Relaxed structures: BaMg on amorphous SiO2

The learned potential PET-MAD made the oxide and the electrode by melting and quenching. DFT then relaxed the atoms toward forces of 0.1 eV/Å.

A periodic stack of oxide and electrode (Ba14Mg14O68Si34), relaxed in r2SCAN:
130
Lattice="10.5 0 0 0 10.5 0 0 0 25.5267" pbc="T T T"
O 4.909 10.375 0.147
Si 5.253 1.461 0.154
O 1.494 3.444 0.172
O 3.64 7.934 0.204
O 3.864 2.257 0.283
Si 2.053 7.611 0.412
O 6.261 8.156 0.476
O 1.602 6.052 0.552
O 8.678 9.38 0.569
O 8.216 3.537 0.723
Si 4.825 8.88 0.762
Si 2.619 2.811 1.115
O 6.309 1.791 1.343
Si 7.649 8.369 1.286
O 8.437 6.95 1.538
O 1.599 8.473 1.703
O 1.92 1.605 1.935
Si 7.684 2.481 1.867
O 8.776 1.302 2.219
O 3.155 3.921 2.164
O 4.633 9.019 2.371
O 7.221 8.869 2.772
Si 8.624 6.421 3.035
O 10.325 9.631 3.131
Si 1.359 8.987 3.227
O 7.346 3.222 3.292
O 9.558 5.071 3.331
Si 9.53 0.525 3.438
Si 1.764 1.368 3.523
Si 5.771 9.183 3.504
Si 3.404 3.82 3.752
O 7.209 6.22 3.826
O 2.204 10.311 3.758
O 5.985 0.224 3.981
O 0.212 1.51 4.01
O 4.873 3.261 4.061
O 9.543 7.282 4.125
O 1.845 7.755 4.189
O 2.473 2.588 4.331
O 3.187 5.288 4.376
Si 6.376 3.261 4.599
O 8.558 0.362 4.722
Si 9.975 5.814 4.769
O 5.411 8.336 4.808
Si 2.305 6.475 5.13
Si 7.006 0.483 5.217
O 0.903 5.629 5.397
Si 7.262 5.936 5.442
O 6.731 2.037 5.617
O 6.416 4.556 5.604
O 8.814 5.487 5.881
O 6.784 9.923 6.405
O 2.974 6.767 6.522
O 6.847 7.093 6.455
Si 5.77 8.47 6.486
Ba 0.291 1.102 6.947
Ba 3.933 4.511 7.667
Ba 3.033 8.33 8.59
Ba 8.93 5.599 8.767
Ba 6.579 0.661 9.09
Mg 2.803 1.396 9.585
Mg 9.82 9.295 9.711
Mg 9.947 1.88 10.235
Mg 5.656 4.862 10.882
Mg 7.494 7.805 11.253
Ba 2.06 4.184 11.873
Mg 1.295 10.372 11.864
Mg 10.478 7.502 12.319
Mg 8.482 0.006 12.63
Ba 4.139 7.762 12.725
Ba 4.812 1.421 12.914
Ba 8.51 3.87 13.147
Mg 7.802 7.165 14.301
Mg 0.816 1.508 14.409
Mg 5.066 4.702 14.448
Mg 9.985 9.276 14.979
Mg 1.5 6.242 15.121
Mg 6.674 9.659 15.35
Ba 2.895 9.601 16.698
Ba 8.478 1.757 17.063
Ba 2.729 3.076 17.095
Ba 5.392 6.59 17.463
Ba 9.717 7.137 17.868
O 3.009 0.717 18.659
O 7.633 0.722 19.727
Si 4.486 8.874 19.687
O 4.603 4.877 19.946
O 9.688 9.334 19.855
O 2.831 2.864 20.002
Si 2.648 1.205 20.111
O 5.468 2.47 20.221
O 5.389 7.409 20.201
O 5.384 10.271 20.172
O 1.141 0.697 20.496
Si 6.218 1.083 20.557
Si 4.218 3.436 20.643
Si 8.368 10.044 20.606
Si 5.018 6.079 21.006
Si 0.167 10.063 21.029
O 3.478 8.906 21.068
O 7.362 8.975 21.28
O 3.503 0.935 21.508
O 9.352 0.272 21.708
O 6.234 5.405 21.919
O 3.717 6.228 21.994
O 6.883 1.319 22.057
O 0.751 8.962 22.053
O 3.927 3.665 22.227
Si 3.768 9.986 22.235
Si 6.636 8.859 22.757
O 5.281 9.778 22.857
Si 3.577 5.016 23.08
O 6.111 7.444 23.283
Si 7.29 1.878 23.527
O 8.133 3.266 23.541
Si 6.214 5.854 23.511
O 2.667 9.951 23.46
Si 1.193 9.282 23.593
O 2.099 5.004 23.724
O 7.928 9.124 23.684
O 4.813 5.26 24.136
O 5.873 2 24.296
O 10.464 10.125 24.262
O 8.23 0.981 24.501
O 7.46 5.488 24.479
O 1.318 7.997 24.547
Si 8.881 10.023 24.613
O 10.036 4.822 24.73
Si 8.498 4.259 24.791
Si 1.141 4.871 25.041

A periodic stack of oxide and electrode (Ba14Mg14O68Si34), relaxed in r2SCAN:
130
Lattice="10.5 0 0 0 10.5 0 0 0 26.1864" pbc="T T T"
O 4.044 0.397 0.147
O 1.586 6.165 0.207
O 2.951 3.902 0.561
O 5.483 8.734 0.912
Si 6.868 7.939 1.176
O 10.241 7.854 1.222
Si 4.535 9.95 1.336
Si 0.76 6.638 1.536
O 7.979 9.042 1.607
O 1.911 1.65 1.78
Si 2.806 3.017 1.906
O 3.181 9.292 1.935
O 10.176 10.477 1.934
O 10.491 5.274 2.022
Si 9.499 8.995 2.136
O 6.681 6.757 2.265
O 5.386 0.361 2.383
O 4.265 2.749 2.533
Si 0.549 1.183 2.588
O 1.674 7.244 2.745
O 10.26 2.626 2.788
O 4.17 6.963 2.84
O 2.028 3.923 3.037
Si 3.042 8.079 3.005
Si 0.392 4.108 3.071
Si 5.084 1.604 3.356
Si 5.634 6.75 3.558
O 9.492 8.512 3.68
O 0.985 0.563 4.024
O 6.399 2.303 3.975
O 5.965 8.142 4.335
O 3.156 8.845 4.442
O 4.026 1.051 4.486
O 0.122 4.68 4.546
O 5.505 5.509 4.527
O 7.986 4.438 4.852
Si 7.102 3.083 5.251
Si 9.242 8.383 5.282
Si 3.7 10.144 5.275
Ba 3.605 4.233 5.486
Si 9.358 5.069 5.485
Si 0.801 0.241 5.603
O 9.289 6.725 5.646
O 7.849 9.022 5.789
O 8.197 2.081 5.943
O 10.498 9.314 5.899
Si 6.219 8.454 5.96
O 5.066 9.812 6.101
O 2.346 10.477 6.176
O 0.183 1.558 6.281
O 5.971 3.368 6.357
O 9.584 4.183 6.855
Si 9.424 2.354 7.094
Ba 6.632 5.681 7.558
Ba 6.17 1.315 8.124
Ba 1.972 8.426 8.158
Ba 10.362 4.825 9.393
Mg 2.458 1.853 9.532
Mg 9.708 1.213 9.702
Mg 3.858 4.672 9.964
Mg 9.433 8.371 10.416
Ba 5.551 7.984 10.876
Mg 6.82 3.904 11.129
Mg 1.549 10.072 11.499
Mg 2.18 6.86 11.635
Ba 4.531 1.237 12.624
Ba 1.194 3.415 12.763
Ba 8.668 0.553 13.113
Mg 4.517 5.148 13.281
Ba 8.222 6.348 13.539
Mg 0.617 8.253 13.661
Mg 3.815 8.226 14.148
Mg 1.712 0.323 14.809
Mg 6.572 3.308 14.775
Mg 1.937 5.993 15.205
Mg 3.415 3.21 15.67
Ba 9.83 3.175 16.553
Ba 5.448 0.347 16.965
Ba 5.401 5.984 17.137
Ba 10.158 8.455 17.149
O 0.397 3.239 18.977
O 2.7 2.139 19.766
O 5.201 0.972 19.88
O 6.289 5.734 19.908
O 0.52 0.656 20.105
Si 1.118 2.17 20.059
O 8.808 4.328 20.145
O 0.254 8.409 20.154
Si 10.427 4.238 20.252
Si 4.165 2.201 20.418
O 4.813 3.664 20.454
O 0.5 5.742 20.534
Si 7.764 5.471 20.664
O 8.628 6.833 20.8
Si 10.231 7.093 21.021
Si 0.428 9.822 21.031
Si 5.5 4.932 21.181
O 0.65 3.177 21.289
Si 5.173 0.314 21.427
O 4.399 9.395 21.552
O 4.14 1.525 21.916
O 1.778 9.686 21.912
O 9.568 9.818 21.94
O 6.958 4.796 21.95
O 4.408 5.6 22.14
O 6.54 0.354 22.285
O 10.413 7.498 22.603
Si 3.151 9.177 22.601
O 3.06 7.623 23.023
Si 9.454 8.717 23.171
O 0.238 1.62 23.415
O 8.027 8.003 23.422
Si 4.098 6.465 23.489
Si 6.655 0.519 23.919
O 3.487 10.023 23.926
O 5.494 7.146 23.962
O 8.13 1.107 24.297
O 5.371 1.407 24.388
O 9.894 9.661 24.437
Si 9.729 0.804 24.465
Si 6.78 7.994 24.473
O 3.39 5.514 24.607
O 6.425 9.574 24.612
O 2.656 1.859 24.688
Si 1.101 2.312 24.666
Si 3.89 0.822 24.798
O 1.186 3.935 24.855
Si 2.277 4.898 25.633
O 0.03 1.552 25.722
O 7.259 7.37 25.884

A periodic stack of oxide and electrode (Ba14Mg14O68Si34), relaxed in r2SCAN:
130
Lattice="10.5 0 0 0 10.5 0 0 0 25.6511" pbc="T T T"
Si 1.189 9.324 0.145
O 1.019 5.326 0.337
Si 10.432 6.543 0.416
O 0.761 7.889 0.696
O 3.498 4.39 0.92
Si 3.722 2.764 1.024
O 5.653 8.182 1.139
Si 1.015 1.439 1.412
O 1.324 10.345 1.382
O 9.326 6.443 1.581
O 2.389 2.202 1.745
O 5.049 2.262 1.79
O 6.482 10.456 2.239
O 10.376 1.776 2.494
Si 6.188 8.869 2.521
Si 5.849 1.34 2.882
O 7.578 8.067 2.917
Si 8.727 6.906 3.011
O 6.995 2.209 3.607
O 8.14 5.537 3.67
O 5.088 8.785 3.724
O 4.812 0.831 4.005
O 9.922 7.424 3.992
Si 10.374 2.126 4.077
O 10.142 3.741 4.218
O 1.293 1.591 4.628
Si 8.919 4.644 4.791
Si 4.631 9.943 4.841
O 9.136 1.456 4.896
Si 7.515 2.059 5.223
O 1.453 6.146 5.307
O 3.037 10.039 5.261
Si 0.018 6.926 5.464
O 7.844 3.711 5.554
Si 2.237 0.9 5.774
O 3.781 4.804 5.825
O 9.461 5.713 5.893
O 3.446 1.986 6.066
O 5.582 9.777 6.134
Ba 8.431 9.587 6.254
Si 2.397 5.527 6.465
O 0.029 8.132 6.468
Si 3.51 3.428 6.752
O 1.381 0.637 7.085
O 1.953 3.986 7.09
Ba 6.298 5.423 7.223
O 2.637 6.437 7.725
Si 5.488 8.635 7.671
O 4.523 3.496 7.979
Ba 1.893 8.839 8.221
Ba 0.141 2.451 8.492
Ba 5.778 1.308 8.851
Mg 7.466 8.377 9.502
Ba 3.103 5.069 9.92
Mg 9.645 5.845 10.562
Mg 9.343 0.004 10.711
Mg 6.583 5.678 11.032
Mg 4.872 8.581 11.266
Mg 8.265 2.999 11.53
Mg 2.225 1.359 11.735
Mg 5.14 2.865 12.615
Mg 8.096 8.052 12.596
Ba 1.229 8.266 12.637
Mg 6.853 0.285 12.75
Mg 0.75 4.438 12.909
Mg 8.276 5.297 13.828
Mg 4.116 10.494 14.06
Ba 4.505 6.251 14.193
Ba 10.087 1.1 14.389
Mg 2.953 2.779 14.947
Ba 6.768 2.485 15.897
Ba 7.3 8.941 16.021
Ba 0.392 5.791 16.243
O 8.807 0.672 16.769
Ba 3.154 10.299 17.575
Si 9.122 0.828 18.32
Ba 4.244 4.414 18.451
O 9.776 2.337 18.61
O 10.232 10.164 18.824
O 10.462 7.401 19.147
O 7.789 0.695 19.237
Si 6.268 1.463 19.29
O 0.442 4.714 19.278
O 5.237 0.033 19.418
Si 10.209 3.295 19.814
Si 10.299 8.907 19.85
Si 0.521 6.159 20.074
O 2.053 6.574 20.498
O 3.725 8.687 20.508
O 8.913 8.866 20.632
O 0.746 2.48 20.776
O 8.991 3.803 20.791
O 1.121 8.998 20.822
Si 4.992 9.684 20.785
O 6.266 1.926 20.937
Si 2.401 8.036 21.189
O 6.306 8.813 21.159
O 10.131 6.038 21.423
Si 7.801 8.909 21.78
O 4.599 0.228 21.973
Si 9.418 4.719 22.087
Si 5.439 1.616 22.276
Si 0.69 2.454 22.407
O 7.963 10.251 22.643
O 4.515 2.899 22.656
O 8.064 7.67 22.748
O 2.658 7.824 22.765
O 0.059 3.881 22.881
O 10.265 1.287 23.002
O 2.136 2.141 22.995
O 8.223 5.148 23.082
O 6.247 1.348 23.659
Si 3.317 2.929 23.744
Si 8.214 6.572 23.896
Si 7.38 0.286 24.059
O 2.753 4.405 24.08
O 4.886 8.206 24.179
Si 3.297 7.974 24.255
Si 10.085 0.905 24.564
O 9.638 6.645 24.657
O 0.048 9.867 24.776
O 8.519 1.058 24.896
O 7.002 6.828 24.941
O 2.589 9.219 24.994
O 6.942 9.521 24.953
O 3.756 2.222 25.133
O 3.102 6.674 25.182
Si 6.114 8.17 25.237
Si 2.572 5.194 25.494
O 0.455 1.837 25.575

A periodic stack of oxide and electrode (Ba14Mg14O68Si34), relaxed in r2SCAN:
130
Lattice="10.5 0 0 0 10.5 0 0 0 25.2291" pbc="T T T"
O 5.67 5.597 0.236
Si 7.019 4.7 0.27
O 2.935 9.308 0.258
O 10.182 3.579 0.712
Si 4.161 5.963 0.689
O 8.289 5.453 0.941
O 2.211 2.823 0.992
O 7.666 9.42 1.03
O 6.787 3.354 1.132
O 0.317 5.999 1.529
O 4.107 7.34 1.527
Si 9.664 4.859 1.559
O 3.634 4.857 1.721
Si 3.111 8.589 1.733
O 4.575 2.428 2.09
Si 3.247 3.348 2.101
O 1.665 8.118 2.293
O 9.496 0.117 2.43
Si 8.513 9.33 2.408
Si 6.055 2.938 2.503
O 9.478 8.03 2.476
Si 0.366 7.218 2.606
O 3.806 9.573 2.789
O 9.423 4.522 3.142
O 6.915 1.797 3.269
O 0.521 1.969 3.359
O 5.921 4.22 3.526
O 2.646 3.389 3.603
O 7.533 9.45 3.673
Si 10.141 0.685 3.784
O 0.438 6.474 4.078
Si 4.117 9.809 4.364
Si 1.459 2.708 4.457
Si 10.1 5.115 4.503
O 4.348 0.886 4.55
O 0.504 10.079 4.567
O 9.006 1.191 4.838
Si 7.526 1.763 4.784
O 7.477 7.222 4.94
O 5.346 8.873 4.932
O 0.613 3.965 5.123
Si 6.13 4.075 5.143
Si 7.026 8.769 5.076
O 7.555 3.297 5.325
O 2.842 9.402 5.282
O 1.848 1.603 5.573
O 4.901 3.177 5.715
O 9.08 5.413 5.715
O 6.498 1.091 5.837
Si 4.896 1.556 5.937
Si 1.541 10.381 5.885
O 6.22 5.415 6.005
Si 7.709 6.295 6.322
Ba 3.719 6.793 6.252
O 7.606 9.297 6.454
O 4.333 0.998 7.29
Ba 9.968 3.623 7.839
Ba 9.911 8.531 7.788
Ba 6.416 10.448 8.444
Ba 2.422 0.804 9.08
Mg 3.048 4.58 9.628
Mg 3.035 7.571 9.626
Ba 6.683 6.189 10.118
Mg 9.455 0.626 10.376
Mg 0.381 5.865 10.663
Mg 8.623 3.322 11.553
Mg 1.076 8.875 11.673
Mg 4.361 9.114 11.906
Ba 5.071 2.207 12.274
Mg 3.106 6.284 12.502
Mg 0.327 1.093 13.248
Ba 8.012 9.221 13.448
Mg 9.513 5.626 13.532
Mg 6.585 5.016 13.88
Mg 2.811 10.23 14.401
Mg 8.516 2.66 14.72
Mg 1.017 7.697 14.73
Ba 1.743 3.852 15.676
Ba 4.558 7.373 16.196
Ba 5.405 1.526 16.718
Ba 8.46 5.679 17.137
Ba 0.093 10.474 17.13
O 5.943 5.85 17.699
Si 3.266 3.053 18.617
O 1.514 3.662 18.552
Si 5.64 5.033 19.03
O 6.831 3.809 19.063
O 4.182 4.403 19.243
O 9.466 3.899 19.454
O 0.222 1.572 19.711
Si 0.459 3.199 19.675
O 10.034 9.759 19.838
Si 8.034 3.264 20.005
O 8.231 1.66 20.089
O 8.051 7.732 20.172
O 5.949 6.04 20.302
Si 9.477 0.728 20.686
Ba 2.573 0.462 20.778
Si 9.126 8.777 20.819
Si 6.856 7.073 21.101
O 0.969 3.559 21.182
O 7.728 3.782 21.497
O 8.465 10.075 21.53
O 6.019 8.335 21.716
O 10.043 7.906 21.852
O 10.248 1.207 22.128
O 1.792 5.713 22.321
O 7.56 6.297 22.338
Si 0.787 4.452 22.5
Si 8.133 4.816 22.653
O 9.745 4.877 22.733
O 4.242 10.046 22.99
O 2.639 8.064 23.058
Si 5.655 9.111 23.069
Si 10.233 8.211 23.44
O 0.495 9.648 23.546
Si 2.065 6.646 23.596
Si 10.312 0.618 23.652
O 6.75 9.981 23.803
O 1.333 3.802 23.876
O 7.449 4.285 24.005
Si 3.56 8.94 24.049
O 0.603 7.068 24.183
O 4.98 8.122 24.193
O 8.811 8.358 24.188
O 8.934 0.504 24.475
O 0.77 1.471 24.605
O 3.092 6.047 24.686
Si 8.036 9.688 24.715
Si 0.981 2.944 25.202

A periodic stack of oxide and electrode (Ba14Mg14O68Si34), relaxed in r2SCAN:
130
Lattice="10.5 0 0 0 10.5 0 0 0 25.3221" pbc="T T T"
Si 0.598 0.368 0.086
O 5.499 4.381 0.29
O 1.315 1.716 0.706
O 7.513 9.777 0.684
Si 0.827 5.978 0.754
O 4.52 8.414 0.85
Si 0.414 3.076 0.889
O 0.767 9.638 1.149
O 1.097 4.479 1.341
Si 5.442 5.188 1.678
O 6.732 6.228 1.832
O 4.072 6.041 1.949
O 9.757 2.801 1.991
O 0.613 7.04 1.995
Si 4.096 7.673 2.215
Si 1.081 8.58 2.321
Si 7.506 9.97 2.28
O 6.055 0.165 2.627
O 8.886 0.219 2.745
O 2.653 8.292 2.677
O 5.971 4.323 3
O 8.723 4.888 3.132
Si 7.214 5.412 3.187
O 7.549 8.611 3.179
Si 9.493 3.498 3.42
O 5.06 7.875 3.487
O 0.315 9.133 3.656
Si 10.037 0.072 3.897
O 0.64 1.271 3.924
O 4.23 1.789 3.893
Si 5.326 0.594 4.01
O 0.386 3.778 4.197
Si 6.521 7.89 4.207
O 8.592 2.62 4.423
O 7.048 6.373 4.469
Ba 1.701 5.989 4.73
O 6.565 1.116 4.911
Si 1.155 2.449 5.037
O 2.592 3.527 4.962
O 4.565 10.031 4.984
Si 3.63 2.297 5.334
O 9.267 0.211 5.369
O 6.517 8.575 5.671
Si 8.964 1.813 5.786
O 2.323 1.449 5.891
O 10.445 2.359 6.256
O 4.894 2.442 6.384
Si 5.072 9.253 6.427
Si 6.253 1.485 6.459
O 7.765 2.009 6.88
O 5.892 0.107 7.248
Ba 8.725 8.522 7.418
Ba 1.317 1.762 8.539
Ba 3.958 6.755 8.622
Ba 5.634 10.469 10.13
Mg 1.955 9.425 10.6
Ba 0.298 6.179 10.664
Mg 7.026 7.19 10.915
Mg 9.273 9.77 10.887
Mg 0.712 1.478 12.031
Ba 8.112 3.276 12.022
Ba 3.73 3.496 12.038
Mg 3.648 7.32 12.196
Mg 3.318 0.067 13.094
Mg 5.973 8.836 13.419
Mg 8.668 7.194 13.536
Mg 0.872 8.621 13.562
Mg 8.601 10.344 13.872
Mg 5.851 1.407 14.323
Ba 1.013 4.857 14.736
Mg 0.745 0.889 14.958
Mg 3.362 8.437 15.377
Ba 6.143 5.662 15.906
Mg 6.357 9.505 16.355
Ba 8.336 2.273 16.968
Ba 3.375 1.45 17.071
Ba 10.106 8.537 17.152
O 7.265 4.708 17.999
Si 0.331 4.419 18.058
O 0.979 5.98 18.492
O 1.45 3.22 18.679
O 9.562 4.166 19.168
Si 8.042 4.758 19.385
Si 9.49 0.678 19.645
O 2.199 0.769 19.578
O 2.068 8.282 19.571
Si 1.524 6.717 19.839
O 0.019 9.799 19.834
Si 1.427 2.248 19.992
Ba 6.653 8.751 20.037
O 8.256 6.239 20.067
Si 1.604 9.781 20.148
O 2.719 5.755 20.431
O 10.489 1.764 20.495
O 7.204 3.907 20.534
O 8.249 0.479 20.809
O 0.268 6.852 20.834
O 2.18 3.126 21.147
O 4.601 3.972 21.17
Si 9.192 6.935 21.254
Si 3.06 4.471 21.389
O 8.54 8.348 21.436
Si 6.096 3.483 21.623
O 2.133 9.852 21.677
O 6.318 1.872 21.889
Si 7.742 1.101 22.199
O 9.141 6.079 22.653
O 8.815 2.15 22.826
O 2.723 5.065 22.886
O 6.264 4.175 23.071
O 1.881 7.709 23.126
Si 2.193 9.315 23.184
O 7.565 10.488 23.376
Si 2.715 6.436 23.734
O 4.25 6.905 23.946
O 3.666 9.46 23.87
O 1.204 10.26 24.045
O 6.143 8.569 24.106
Si 8.844 6.511 24.172
Si 9.023 2.292 24.413
O 8.661 8.118 24.357
Si 7.542 9.28 24.456
Si 6.773 4.258 24.581
Si 4.643 8.356 24.552
O 7.6 5.631 24.698
O 10.218 3.329 24.764
O 7.636 2.928 25.006
O 9.57 0.872 25.076
O 10.067 6.101 25.133
O 2.155 6.296 25.241

A periodic stack of oxide and electrode (Ba14Mg14O68Si34), relaxed in r2SCAN:
130
Lattice="10.5 0 0 0 10.5 0 0 0 24.5845" pbc="T T T"
Si 6.427 5.179 0.117
O 8.913 3.312 0.201
Si 3.678 6.409 0.343
O 7.726 0.278 0.4
Si 0.052 7.659 0.46
O 5.246 10.194 0.484
O 2.719 5.134 0.637
O 5.163 5.953 0.671
O 8.968 7.915 0.735
Si 3.911 0.613 0.773
O 0.335 6.073 0.798
O 7.636 5.598 1.101
O 0.758 3.453 1.291
O 3.319 7.592 1.357
O 2.77 10.17 1.378
Si 1.33 4.98 1.459
Si 9.72 3.015 1.556
O 0.864 8.477 1.632
Si 8.112 7.002 1.741
Si 8.027 0.734 1.923
O 4.064 1.816 1.856
O 9.515 1.437 1.971
Si 2.411 8.739 1.999
O 6.79 7.816 2.22
O 7.025 1.94 2.337
O 9.091 3.988 2.692
O 9.105 6.819 3.005
O 1.522 5.144 3.074
O 7.812 10.074 3.053
O 5.333 3.786 3.153
Si 4.163 2.586 3.268
Si 6.857 8.795 3.5
Si 6.486 2.695 3.65
O 2.725 8.815 3.598
O 2.725 2.949 3.891
O 5.403 9.3 4.004
O 5.242 1.756 4.304
Si 9.076 4.006 4.308
Si 1.641 4.142 4.374
O 7.717 3.088 4.638
Si 8.946 7.025 4.605
Si 4.047 8.45 4.591
O 0.1 3.515 4.682
O 4.411 6.934 4.668
O 7.61 8.008 4.733
O 8.752 5.424 5.061
O 10.147 7.626 5.439
Ba 0.97 9.784 5.588
O 2.136 4.797 5.723
O 3.631 9.211 5.971
Ba 4.58 5.343 6.487
Ba 5.879 0.151 6.574
Ba 0.32 5.78 7.319
Mg 3.263 8.679 7.997
Mg 9.341 2.102 8.819
Mg 6.265 2.789 9.061
Ba 2.621 2.781 9.273
Si 3.002 6.325 9.404
Mg 5.604 7.547 9.739
Mg 4.607 0.052 10.027
Ba 0.597 9.472 10.338
Mg 8.4 4.491 10.512
Mg 0.854 5.745 11.103
Mg 4.968 4.848 11.185
Mg 0.093 2.523 11.668
Ba 7.208 1.142 12.242
Mg 3.619 1.578 12.669
Ba 3.701 8.122 12.852
Ba 7.967 7.133 13.222
Mg 0.994 0.46 13.89
Mg 8.703 3.688 14.112
Mg 5.579 4.154 14.188
Ba 1.828 4.25 14.424
Mg 0.716 7.948 15.087
Ba 8.723 0.268 16.314
Ba 4.691 0.98 16.648
Ba 4.372 6.854 17.057
O 6.959 1.194 17.954
Si 6.447 9.038 18.417
Ba 9.191 7.269 18.729
O 9.338 1.961 18.753
O 6.376 7.227 18.877
O 1.747 2.012 19.096
Si 7.72 1.747 19.228
O 4.421 2.662 19.362
O 7.043 3.193 19.63
Si 0.178 2.114 19.662
O 1.3 5.924 19.694
O 5.258 5.144 19.824
Si 3.009 2.326 20.12
Si 5.567 3.578 20.141
O 6.108 9.514 20.051
O 0.075 3.617 20.325
Si 6.117 6.465 20.277
O 7.732 0.879 20.611
O 0.12 0.926 20.727
Si 1.282 4.612 20.735
O 7.597 5.953 20.8
O 2.61 3.716 20.855
O 8.547 8.848 20.918
Si 1.437 6.931 21.043
O 2.856 7.652 21.007
O 0.242 7.985 21.032
Si 7.298 9.865 21.088
O 3.324 1.18 21.198
O 5.359 7.301 21.437
O 5.397 3.401 21.746
O 1.281 5.619 22.032
Si 4.009 7.878 22.126
Si 0.112 0.716 22.327
Si 9.694 8.496 22.261
Si 8.148 5.9 22.35
O 7.785 2.761 22.541
O 3.953 9.459 22.503
Si 3.099 0.346 22.573
O 9.286 4.76 22.591
O 1.53 0.074 22.7
O 6.828 9.686 22.682
O 8.721 7.295 22.783
O 9.564 10.09 22.752
O 10.354 2.207 22.938
Si 6.249 2.853 23.008
Si 9.151 3.259 23.199
O 6.815 5.637 23.202
O 5.831 1.356 23.291
O 3.64 6.975 23.411
O 0.379 8.107 23.54
O 3.406 1.183 23.929
Si 6.448 0.052 23.997
O 6.059 3.625 24.43

A periodic stack of oxide and electrode (Ba14Mg14O68Si34), relaxed in r2SCAN:
130
Lattice="10.5 0 0 0 10.5 0 0 0 26.0957" pbc="T T T"
O 6.615 7.909 0.089
O 5.413 5.532 0.203
Si 3.264 8.61 0.436
Si 5.146 4.001 0.659
O 6.612 3.359 0.929
O 9.261 4.094 0.89
Si 0.133 4.986 0.92
Si 5.721 6.924 0.979
O 1.456 4.114 1.25
O 4.312 7.66 1.245
O 7.096 10.299 1.159
O 2.846 9.772 1.47
Si 8.03 3.416 1.712
O 2.538 1.841 1.879
O 4.104 3.992 1.913
O 8.449 1.905 2.092
O 10.412 6.089 2.098
Si 2.591 3.424 2.166
O 6.583 6.569 2.323
Si 7.814 0.453 2.434
Si 2.48 0.381 2.563
O 8.97 9.939 2.907
O 0.991 0.089 3.1
O 7.738 4.263 3.077
Si 7.276 5.75 3.527
O 6.729 0.623 3.623
Si 10.252 6.598 3.614
O 2.243 3.731 3.711
O 0.176 8.142 3.737
O 3.499 0.389 3.823
Si 10.318 9.719 3.752
O 8.674 6.419 4.09
O 4.608 7.795 4.334
O 0.744 5.746 4.597
O 6.156 5.617 4.721
Si 2.009 4.741 4.939
Si 6.568 0.568 5.227
O 3.43 5.518 5.205
Si 4.789 6.378 5.187
O 10.107 10.182 5.278
Si 3.663 0.707 5.407
O 5.175 1.328 5.605
Si 4.907 8.672 5.696
O 6.321 9.492 5.701
O 7.925 1.101 5.929
O 2.459 1.545 6.004
O 3.717 9.693 6.114
O 1.506 3.947 6.24
Si 9.441 0.635 6.424
O 10.347 1.998 6.585
O 5.047 7.28 6.595
Ba 9.278 4.604 6.842
Si 1.501 2.443 7.107
O 9.406 10.3 7.779
Ba 1.258 8.908 8.22
Ba 7.569 8.383 8.376
Ba 9.928 1.768 9.702
Ba 3.027 3.768 10.031
Mg 7.127 4.404 10.168
Mg 9.937 5.909 10.236
Mg 2.224 10.463 11.42
Ba 6.152 0.517 11.508
Mg 9.661 9.163 11.517
Mg 1.855 7.326 11.606
Mg 7.357 7.028 12.059
Mg 5.349 4.575 12.876
Ba 8.855 3.312 13.508
Mg 10.022 6.802 13.538
Mg 2.169 4.867 13.783
Mg 0.861 9.474 14.187
Ba 3.602 1.64 14.445
Ba 4.254 7.964 14.449
Mg 8.179 9.415 14.481
Mg 7.41 6.413 15.149
Mg 4.825 4.52 16.07
Mg 6.803 1.736 16.389
Ba 0.076 1.411 16.825
Ba 0.647 6.68 16.951
Ba 7.554 4.829 18.515
Ba 7.516 8.764 18.475
O 9.243 6.932 18.804
Si 0.517 9.456 19.027
Ba 4.516 1.05 19.263
O 0.922 7.887 19.389
O 0.694 2.483 19.588
O 0.215 5.137 19.631
O 1.789 0.043 19.764
Si 10.312 6.757 20.138
O 9.761 9.562 20.259
Si 0.037 3.761 20.405
O 8.96 3.395 20.499
Si 1.37 1.352 20.593
O 6.434 3.099 20.924
O 8.188 0.902 21.247
O 2.649 2.19 21.227
O 8.947 6.634 21.213
Si 7.933 2.471 21.339
O 6.468 7.768 21.279
Si 4.88 8.535 21.255
O 0.945 6.709 21.47
Si 9.514 10.479 21.548
O 3.673 7.386 21.6
O 0.298 0.961 21.745
O 2.933 4.91 21.722
O 0.653 3.704 21.911
Si 7.587 6.862 22.048
Si 2.422 6.469 22.062
Si 2.251 3.53 22.171
O 6.789 5.448 22.33
Si 6.455 3.9 22.437
O 4.9 9.329 22.744
O 7.788 3.032 22.877
O 9.257 9.691 22.894
O 5.136 3.529 23.23
O 8.018 7.476 23.5
O 2.632 3.104 23.68
O 2.235 6.492 23.715
O 4.291 1.082 23.953
Si 9.149 8.527 23.998
Si 4.121 2.659 24.149
Si 4.838 10.06 24.147
O 0.098 7.903 24.235
O 6.322 10.165 24.788
Si 1.209 6.937 24.881
O 3.905 9.28 25.216
O 8.687 9.215 25.394
O 0.408 5.704 25.6
O 4.397 3.102 25.658
Si 7.175 9.401 25.916
O 1.999 7.717 26.073
